Relaxed structures from a DFT study of Ru(CO) adsorbed on Ru(0001) precovered with 7.9 CO per nm²

They can include metastable forms and reference structures, such as a clean host or a free molecule. Learned potentials proposed many of the starting structures, and made any amorphous part.

A slab (C9O9Ru65), relaxed in rev-vdW-DF2 with the first 32 atoms held:
83
Lattice="10.8425 0 0 -5.4212 9.3898 0 0 0 22.5" pbc="T T F"
Ru 0 1.565 6
Ru 2.711 1.565 6
Ru 5.421 1.565 6
Ru 8.132 1.565 6
Ru -1.355 3.912 6
Ru 1.355 3.912 6
Ru 4.066 3.912 6
Ru 6.777 3.912 6
Ru -2.711 6.26 6
Ru 0 6.26 6
Ru 2.711 6.26 6
Ru 5.421 6.26 6
Ru -4.066 8.607 6
Ru -1.355 8.607 6
Ru 1.355 8.607 6
Ru 4.066 8.607 6
Ru 1.355 0.783 8.138
Ru 4.066 0.783 8.138
Ru 6.777 0.783 8.138
Ru 9.487 0.783 8.138
Ru 0 3.13 8.138
Ru 2.711 3.13 8.138
Ru 5.421 3.13 8.138
Ru 8.132 3.13 8.138
Ru -1.355 5.477 8.138
Ru 1.355 5.477 8.138
Ru 4.066 5.477 8.138
Ru 6.777 5.477 8.138
Ru -2.711 7.825 8.138
Ru 0 7.825 8.138
Ru 2.711 7.825 8.138
Ru 5.421 7.825 8.138
Ru 0.02 1.553 10.246
Ru -1.352 3.914 10.237
Ru 1.368 3.889 10.248
Ru 4.062 3.904 10.245
Ru -4.051 8.614 10.232
Ru 1.367 8.598 10.227
Ru 2.703 1.565 10.253
Ru 5.439 1.553 10.252
Ru 8.132 1.562 10.25
Ru 6.79 3.879 10.271
Ru -2.72 6.247 10.29
Ru 5.449 6.247 10.274
Ru 0.004 6.253 10.253
Ru 2.717 6.266 10.261
Ru -1.347 8.602 10.263
Ru 4.074 8.598 10.266
Ru 1.373 0.789 12.346
Ru 2.759 3.133 12.31
Ru -1.324 5.467 12.347
Ru 4.067 5.465 12.34
Ru 4.061 0.826 12.415
Ru 6.777 0.796 12.371
Ru 9.487 0.801 12.399
Ru 0.017 3.113 12.41
Ru 5.335 3.074 12.354
Ru 8.235 3.063 12.369
Ru 1.382 5.441 12.405
Ru -2.685 7.808 12.44
Ru -0.009 7.8 12.412
Ru 2.731 7.808 12.43
Ru 5.42 7.8 12.43
Ru 6.785 5.483 12.454
C -4.06 8.545 13.843
C 1.334 8.543 13.838
C 4.101 7.249 13.933
C -1.374 7.264 13.936
Ru 6.802 3.514 14.178
C 9.325 0.843 14.301
C 4.015 1.072 14.307
C 0.45 2.912 14.253
C 1.451 5.571 14.306
C 6.798 5.509 14.467
O -4.074 8.848 14.991
O 1.303 8.766 15.005
O -1.321 7.041 15.093
O 4.083 7.038 15.093
O 9.223 0.862 15.449
O 0.699 2.785 15.375
O 3.994 1.214 15.452
O 1.488 5.666 15.453
O 6.805 6.012 15.533

A slab (C9O9Ru65), relaxed in rev-vdW-DF2 with the first 32 atoms held:
83
Lattice="10.8425 0 0 -5.4212 9.3898 0 0 0 22.5" pbc="T T F"
Ru 0 1.565 6
Ru 2.711 1.565 6
Ru 5.421 1.565 6
Ru 8.132 1.565 6
Ru -1.355 3.912 6
Ru 1.355 3.912 6
Ru 4.066 3.912 6
Ru 6.777 3.912 6
Ru -2.711 6.26 6
Ru 0 6.26 6
Ru 2.711 6.26 6
Ru 5.421 6.26 6
Ru -4.066 8.607 6
Ru -1.355 8.607 6
Ru 1.355 8.607 6
Ru 4.066 8.607 6
Ru 1.355 0.783 8.138
Ru 4.066 0.783 8.138
Ru 6.777 0.783 8.138
Ru 9.487 0.783 8.138
Ru 0 3.13 8.138
Ru 2.711 3.13 8.138
Ru 5.421 3.13 8.138
Ru 8.132 3.13 8.138
Ru -1.355 5.477 8.138
Ru 1.355 5.477 8.138
Ru 4.066 5.477 8.138
Ru 6.777 5.477 8.138
Ru -2.711 7.825 8.138
Ru 0 7.825 8.138
Ru 2.711 7.825 8.138
Ru 5.421 7.825 8.138
Ru 2.716 1.568 10.249
Ru 1.386 3.911 10.23
Ru 4.072 3.912 10.249
Ru 6.771 3.918 10.23
Ru -2.707 6.246 10.242
Ru 2.717 6.264 10.223
Ru 5.421 6.26 10.243
Ru 0.003 1.544 10.257
Ru 5.426 1.553 10.258
Ru 8.138 1.566 10.269
Ru -1.361 3.915 10.285
Ru -0.003 6.245 10.286
Ru -4.063 8.597 10.255
Ru -1.347 8.598 10.255
Ru 1.366 8.594 10.307
Ru 4.068 8.616 10.266
Ru 4.056 0.771 12.299
Ru 9.491 0.832 12.348
Ru 0.093 3.054 12.338
Ru 2.678 3.119 12.309
Ru 1.386 0.796 12.435
Ru 6.778 0.772 12.386
Ru 8.049 3.05 12.352
Ru 5.433 3.062 12.415
Ru 1.337 5.447 12.395
Ru 6.778 5.446 12.393
Ru -1.338 5.485 12.412
Ru 4.017 5.465 12.396
Ru -2.657 7.808 12.407
Ru -0.006 7.837 12.393
Ru 2.711 7.807 12.373
Ru 5.395 7.822 12.403
C 1.385 8.619 13.811
C 0.043 5.176 13.934
C 5.23 2.561 14.238
C 3.517 5.283 14.227
C 1.586 1.085 14.301
Ru -1.345 3.353 14.274
C 6.969 5.179 14.258
C -2.253 7.793 14.268
C 5.274 7.856 14.301
O 1.379 8.566 15
O -0.012 5.042 15.15
O 1.722 1.256 15.437
C 9.298 1.865 15.432
O 5.119 2.288 15.358
O 7.088 5.026 15.402
O 3.301 5.172 15.358
O -2.042 7.793 15.405
O 5.229 7.856 15.453
O 9.152 0.964 16.139

A slab (C9O9Ru65), relaxed in rev-vdW-DF2 with the first 32 atoms held:
83
Lattice="10.8425 0 0 -5.4212 9.3898 0 0 0 22.5" pbc="T T F"
Ru 0 1.565 6
Ru 2.711 1.565 6
Ru 5.421 1.565 6
Ru 8.132 1.565 6
Ru -1.355 3.912 6
Ru 1.355 3.912 6
Ru 4.066 3.912 6
Ru 6.777 3.912 6
Ru -2.711 6.26 6
Ru 0 6.26 6
Ru 2.711 6.26 6
Ru 5.421 6.26 6
Ru -4.066 8.607 6
Ru -1.355 8.607 6
Ru 1.355 8.607 6
Ru 4.066 8.607 6
Ru 1.355 0.783 8.138
Ru 4.066 0.783 8.138
Ru 6.777 0.783 8.138
Ru 9.487 0.783 8.138
Ru 0 3.13 8.138
Ru 2.711 3.13 8.138
Ru 5.421 3.13 8.138
Ru 8.132 3.13 8.138
Ru -1.355 5.477 8.138
Ru 1.355 5.477 8.138
Ru 4.066 5.477 8.138
Ru 6.777 5.477 8.138
Ru -2.711 7.825 8.138
Ru 0 7.825 8.138
Ru 2.711 7.825 8.138
Ru 5.421 7.825 8.138
Ru 5.43 1.565 10.246
Ru -1.334 3.904 10.224
Ru 4.064 3.916 10.236
Ru 0.017 6.277 10.24
Ru -4.047 8.593 10.233
Ru 1.352 8.601 10.249
Ru 0.011 1.579 10.262
Ru 2.712 1.575 10.255
Ru 8.125 1.569 10.259
Ru 1.353 3.895 10.259
Ru 6.793 3.897 10.261
Ru -2.73 6.264 10.27
Ru 2.723 6.268 10.256
Ru 5.441 6.254 10.283
Ru -1.356 8.593 10.258
Ru 4.079 8.609 10.256
Ru 4.066 5.474 12.333
Ru 1.364 0.827 12.41
Ru 4.088 0.785 12.414
Ru 6.773 0.802 12.37
Ru 9.467 0.841 12.406
Ru -0.024 3.143 12.363
Ru 2.739 3.133 12.358
Ru 5.316 3.072 12.353
Ru 8.211 3.106 12.361
Ru -1.321 5.524 12.399
Ru 1.381 5.464 12.394
Ru -2.703 7.826 12.371
Ru 0.002 7.832 12.365
Ru 2.734 7.825 12.436
Ru 5.415 7.823 12.439
Ru 6.776 5.509 12.461
C 1.402 8.524 13.828
C -4.127 8.684 13.846
C 1.366 2.221 13.882
C 4.087 7.437 13.975
Ru 6.729 3.521 14.184
C 4.131 0.847 14.317
C 9.327 1.103 14.291
C 1.693 5.376 14.275
C -1.24 5.738 14.288
C 6.628 5.517 14.464
O 1.34 2.42 15.046
O -3.935 8.642 15.016
O 1.257 8.652 15.001
O 4.069 7.297 15.143
O 9.247 1.243 15.434
O 1.869 5.337 15.412
O -1.192 5.869 15.434
O 4.152 0.909 15.468
O 6.563 5.979 15.547

A slab (C9O9Ru65), relaxed in rev-vdW-DF2 with the first 32 atoms held:
83
Lattice="10.8425 0 0 -5.4212 9.3898 0 0 0 22.5" pbc="T T F"
Ru 0 1.565 6
Ru 2.711 1.565 6
Ru 5.421 1.565 6
Ru 8.132 1.565 6
Ru -1.355 3.912 6
Ru 1.355 3.912 6
Ru 4.066 3.912 6
Ru 6.777 3.912 6
Ru -2.711 6.26 6
Ru 0 6.26 6
Ru 2.711 6.26 6
Ru 5.421 6.26 6
Ru -4.066 8.607 6
Ru -1.355 8.607 6
Ru 1.355 8.607 6
Ru 4.066 8.607 6
Ru 1.355 0.783 8.138
Ru 4.066 0.783 8.138
Ru 6.777 0.783 8.138
Ru 9.487 0.783 8.138
Ru 0 3.13 8.138
Ru 2.711 3.13 8.138
Ru 5.421 3.13 8.138
Ru 8.132 3.13 8.138
Ru -1.355 5.477 8.138
Ru 1.355 5.477 8.138
Ru 4.066 5.477 8.138
Ru 6.777 5.477 8.138
Ru -2.711 7.825 8.138
Ru 0 7.825 8.138
Ru 2.711 7.825 8.138
Ru 5.421 7.825 8.138
Ru 8.132 1.565 10.246
Ru -1.359 3.93 10.239
Ru 4.077 3.929 10.228
Ru -2.707 6.247 10.232
Ru 5.426 6.269 10.249
Ru 2.724 1.549 10.27
Ru 0.006 1.555 10.257
Ru 5.427 1.561 10.25
Ru 1.361 3.9 10.277
Ru 6.784 3.898 10.254
Ru -0.01 6.244 10.281
Ru 2.724 6.251 10.277
Ru -4.07 8.606 10.259
Ru -1.348 8.609 10.258
Ru 1.367 8.587 10.251
Ru 4.072 8.596 10.27
Ru 4.062 0.774 12.316
Ru -0.059 3.053 12.342
Ru 2.765 3.057 12.341
Ru 0.003 7.834 12.31
Ru 5.447 7.814 12.316
Ru 6.766 0.726 12.41
Ru 9.496 0.731 12.405
Ru 1.379 0.816 12.351
Ru 5.362 3.125 12.42
Ru 8.161 3.113 12.397
Ru -1.305 5.477 12.398
Ru 4.092 5.483 12.364
Ru 6.767 5.484 12.395
Ru -2.676 7.837 12.421
Ru 2.709 7.796 12.371
Ru 1.349 5.485 12.488
C 2.72 6.206 13.843
C -0.045 5.184 13.985
C 9.645 0.229 14.235
C 6.505 0.343 14.254
C 5.032 3.094 14.292
C 8.234 3.098 14.299
Ru 1.325 3.343 14.306
C 6.585 5.743 14.271
C -2.266 7.977 14.273
O 2.915 6.269 15.02
O -0.066 5.039 15.194
O 6.362 0.13 15.383
C 1.491 1.838 15.437
O 4.859 3.072 15.434
O 6.46 5.88 15.411
O -2 8.048 15.396
O 4.277 9.337 15.355
O 8.275 3.083 15.451
O 1.618 0.935 16.146

A slab (C9O9Ru65), relaxed in rev-vdW-DF2 with the first 32 atoms held:
83
Lattice="10.8425 0 0 -5.4212 9.3898 0 0 0 22.5" pbc="T T F"
Ru 0 1.565 6
Ru 2.711 1.565 6
Ru 5.421 1.565 6
Ru 8.132 1.565 6
Ru -1.355 3.912 6
Ru 1.355 3.912 6
Ru 4.066 3.912 6
Ru 6.777 3.912 6
Ru -2.711 6.26 6
Ru 0 6.26 6
Ru 2.711 6.26 6
Ru 5.421 6.26 6
Ru -4.066 8.607 6
Ru -1.355 8.607 6
Ru 1.355 8.607 6
Ru 4.066 8.607 6
Ru 1.355 0.783 8.138
Ru 4.066 0.783 8.138
Ru 6.777 0.783 8.138
Ru 9.487 0.783 8.138
Ru 0 3.13 8.138
Ru 2.711 3.13 8.138
Ru 5.421 3.13 8.138
Ru 8.132 3.13 8.138
Ru -1.355 5.477 8.138
Ru 1.355 5.477 8.138
Ru 4.066 5.477 8.138
Ru 6.777 5.477 8.138
Ru -2.711 7.825 8.138
Ru 0 7.825 8.138
Ru 2.711 7.825 8.138
Ru 5.421 7.825 8.138
Ru 2.716 1.568 10.249
Ru 1.386 3.911 10.23
Ru 4.071 3.912 10.249
Ru 6.771 3.918 10.23
Ru -2.707 6.247 10.242
Ru 2.717 6.264 10.223
Ru 5.421 6.261 10.243
Ru 0.003 1.544 10.257
Ru 5.426 1.553 10.258
Ru 8.137 1.566 10.269
Ru -1.361 3.916 10.285
Ru -0.004 6.245 10.286
Ru -4.064 8.597 10.255
Ru -1.348 8.598 10.255
Ru 1.365 8.594 10.307
Ru 4.067 8.616 10.266
Ru 4.055 0.77 12.3
Ru 9.49 0.833 12.348
Ru 0.092 3.054 12.337
Ru 2.678 3.118 12.309
Ru 1.386 0.796 12.435
Ru 6.777 0.773 12.386
Ru 5.432 3.063 12.414
Ru 8.047 3.05 12.354
Ru 1.335 5.447 12.395
Ru 6.777 5.445 12.392
Ru -1.339 5.485 12.413
Ru 4.015 5.465 12.395
Ru -2.658 7.806 12.407
Ru -0.007 7.837 12.393
Ru 2.709 7.808 12.373
Ru 5.393 7.824 12.403
C 1.385 8.62 13.811
C 0.043 5.179 13.934
C 5.218 2.55 14.234
C 3.505 5.28 14.223
C 1.582 1.082 14.302
Ru -1.344 3.356 14.273
C 6.92 5.192 14.264
C -2.265 7.784 14.27
C 5.248 7.87 14.299
O 1.377 8.566 15.001
O -0.016 5.042 15.15
O 1.714 1.252 15.438
C 9.284 1.877 15.442
O 5.101 2.273 15.353
O 7.01 5.049 15.411
O 3.286 5.167 15.354
O -2.059 7.779 15.407
O 5.189 7.879 15.451
O 9.125 0.983 16.155
